Relaxed structures from a DFT study of these cases:
- bulk polar (Pca21) ZrO2; stress-free
- bulk hcp Ru; stress-free
- a shorted capacitor of polar (Pca21) ZrO2 (001) between Ru(0001) electrodes; 8 cation planes thick, hcp Ru strained to fit the film, abrupt single-domain model

They can include metastable forms, forms that only their symmetry keeps from distorting, and reference structures, such as a clean host or a free molecule. Many lattices were held, and may come from another functional. Learned potentials proposed many of the starting structures, and made any amorphous part.

A periodic stack of film and electrode (96 O, 78 Ru and 48 Zr atoms), relaxed in r2SCAN+rVV10 with its third lattice vector free:
222
Lattice="5.2694 5.0591 0 -5.2694 10.1181 0 3.3673 1.3629 33.8063" pbc="T T T"
Zr 2.293 2.447 0
Zr -0.133 4.839 0.008
Zr 2.494 7.695 0.026
Zr -0.172 9.88 0.009
O 3.427 5.936 0.529
O -1.885 5.924 0.588
O 0.751 6.58 0.638
O 0.743 11.609 0.631
O -1.883 10.993 0.693
O 0.746 1.494 0.976
O -1.245 13.645 1.015
O -3.853 9.01 1.161
O 1.386 9.005 1.249
O -1.244 3.544 1.322
O 1.358 3.897 1.262
O -1.246 8.558 1.264
Zr 2.814 4.946 2.436
Zr 0.118 12.662 2.414
Zr 0.164 7.603 2.524
Zr -2.492 10.005 2.522
Zr 2.786 10.012 2.527
Zr 0.155 2.602 2.65
O 1.962 6.648 3.149
O -0.708 5.915 3.197
O 4.528 5.928 3.216
O -0.702 10.977 3.187
O 1.92 11.72 3.157
O -3.335 11.689 3.296
O 3.836 3.548 3.674
O -4.086 8.994 3.711
O 1.242 4.001 3.8
O -1.429 8.629 3.774
O 3.843 8.645 3.822
O 1.217 9.003 3.769
Zr 5.097 4.938 5.027
Zr -2.829 7.642 5.037
Zr 2.475 2.598 5.07
Zr -0.181 4.942 5.093
Zr 2.459 7.637 5.071
Zr -0.181 9.989 5.058
O 0.665 1.613 5.712
O -1.969 5.924 5.716
O 3.309 5.918 5.729
O 0.67 6.673 5.706
O -1.946 10.989 5.74
O 0.677 11.712 5.719
O 4.038 3.566 6.28
O 1.386 3.965 6.33
O -1.249 8.613 6.31
O 4.016 8.617 6.334
O -3.876 9.029 6.284
O 1.387 9.022 6.315
Zr 0.156 2.584 7.603
Zr 2.794 4.945 7.597
Zr 0.148 7.649 7.599
Zr -2.477 9.996 7.59
Zr 2.783 9.998 7.602
Zr 0.157 12.698 7.584
O 1.943 1.608 8.245
O -0.689 5.908 8.236
O 1.942 6.671 8.243
O -0.689 10.972 8.25
O 1.941 11.732 8.246
O 4.578 5.915 8.255
O 3.861 3.553 8.839
O 1.224 14.084 8.841
O 1.226 3.965 8.86
O -1.409 8.614 8.852
O 3.859 8.617 8.862
O 1.224 9.025 8.855
Zr 2.455 2.586 10.128
Zr -0.182 4.931 10.133
Zr 5.093 4.935 10.127
Zr 2.456 7.645 10.133
Zr -0.181 9.997 10.134
Zr 2.451 12.706 10.132
O 0.656 1.623 10.762
O 3.292 5.898 10.762
O 0.654 6.678 10.758
O -1.982 10.956 10.755
O 3.288 10.957 10.754
O 0.654 11.744 10.757
O 4.014 3.549 11.39
O 1.378 3.973 11.397
O -1.26 8.607 11.392
O 4.012 8.608 11.401
O 1.378 9.025 11.393
O 1.376 14.095 11.392
Zr 0.152 7.625 12.65
Zr 2.799 4.938 12.653
Zr 5.439 7.641 12.662
Zr -2.473 10.01 12.658
Zr 2.79 10.002 12.656
Zr 0.161 12.695 12.657
O 1.994 1.671 13.231
O -0.657 5.851 13.236
O 4.617 5.876 13.249
O 1.977 6.703 13.245
O -0.643 10.914 13.217
O 1.986 11.783 13.218
O 3.89 3.556 13.946
O -1.388 8.583 13.938
O 3.871 8.581 13.949
O 1.238 9.041 13.934
O 1.251 14.109 13.944
O 1.249 3.992 13.952
Zr 2.451 2.623 15.188
Zr -0.237 4.894 15.183
Zr 5.095 4.964 15.177
Zr 2.407 7.644 15.163
Zr -0.217 9.964 15.168
Zr 2.42 12.707 15.169
O 0.557 6.698 15.632
O 5.888 6.788 15.632
O -2.044 10.899 15.577
O 3.181 10.866 15.623
O 0.586 11.786 15.607
O 3.261 5.887 15.697
O 3.981 3.56 16.502
O 1.316 4.084 16.527
O -1.383 8.574 16.511
O 1.244 8.965 16.509
O 1.301 14.128 16.523
O 3.894 8.53 16.561
Zr 2.866 5.011 17.632
Zr 0.024 7.477 17.598
Zr 5.496 7.666 17.629
Zr 2.651 10.02 17.61
Zr -2.5 10.127 17.587
Zr 0.137 12.599 17.598
O 2.248 1.96 17.84
O 4.828 5.808 17.946
O -0.534 10.716 17.885
O 2.038 11.923 17.93
O -0.731 5.615 17.989
O 1.856 6.701 18.081
Ru 2.664 2.137 20.013
Ru -0.515 10.696 20.048
Ru 5.428 5.974 20.081
Ru 4.072 10.388 20.098
Ru 1.947 11.931 20.069
Ru 0.729 3.745 20.213
Ru 1.216 6.534 20.162
Ru 3.578 7.732 20.191
Ru -0.893 8.089 20.197
Ru 1.523 9.17 20.16
Ru -0.132 13.487 20.2
Ru 2.253 14.565 20.2
Ru 3.092 4.8 20.3
Ru -0.407 6.597 22.245
Ru 6.452 7.308 22.197
Ru 4.437 8.889 22.23
Ru 2.43 10.454 22.186
Ru -2.058 10.834 22.18
Ru 0.389 11.991 22.189
Ru 2.807 13.155 22.245
Ru 3.596 3.377 22.266
Ru 6.04 4.612 22.284
Ru 1.588 5.004 22.309
Ru 4.02 6.182 22.277
Ru 2.015 7.754 22.262
Ru -0.019 9.291 22.257
Ru 2.679 2.137 24.381
Ru 3.106 4.876 24.388
Ru 5.538 6.064 24.383
Ru 1.079 6.452 24.399
Ru 3.515 7.622 24.397
Ru -0.94 8.004 24.379
Ru 5.937 8.763 24.39
Ru 1.49 9.184 24.379
Ru 3.93 10.354 24.37
Ru -0.548 10.743 24.355
Ru 1.88 11.875 24.368
Ru -0.141 13.429 24.375
Ru 2.295 14.615 24.37
Ru 3.607 3.423 26.538
Ru 6.044 4.596 26.548
Ru 1.584 4.982 26.534
Ru 4.015 6.155 26.544
Ru 1.985 7.705 26.542
Ru 4.426 8.88 26.527
Ru -0.039 9.267 26.531
Ru 2.392 10.428 26.518
Ru -2.067 10.822 26.527
Ru 0.38 12.001 26.534
Ru 2.791 13.15 26.504
Ru 6.459 7.329 26.565
Ru 4.823 11.6 26.553
Ru -0.544 10.712 28.634
Ru 2.676 2.119 28.7
Ru 3.093 4.871 28.682
Ru 5.533 6.052 28.657
Ru 1.053 6.432 28.701
Ru 3.493 7.605 28.692
Ru 5.912 8.74 28.716
Ru 1.455 9.112 28.672
Ru 3.91 10.307 28.673
Ru 1.893 11.87 28.678
Ru 4.3 13.032 28.694
Ru -0.146 13.427 28.697
Ru 2.281 14.576 28.694
Ru 3.594 3.356 30.721
Ru 1.619 4.969 30.714
Ru 4.027 6.142 30.746
Ru 6.443 7.273 30.745
Ru 1.941 7.665 30.738
Ru -0.089 9.165 30.749
Ru 2.29 10.374 30.695
Ru 0.37 12.047 30.742
Ru 2.74 13.092 30.731
Ru 6.043 4.635 30.776
Ru 4.411 8.867 30.835
Ru 4.779 11.515 30.834
Ru 3.174 15.79 30.755
O 4.787 5.322 32.539
O -1.091 9.914 32.478
O 4.534 10.182 32.513
O -0.659 12.611 32.46
O 1.786 10.239 32.638
O 1.995 4.914 32.678
Zr 3.331 16.465 33.745
Zr 0.561 8.996 33.755
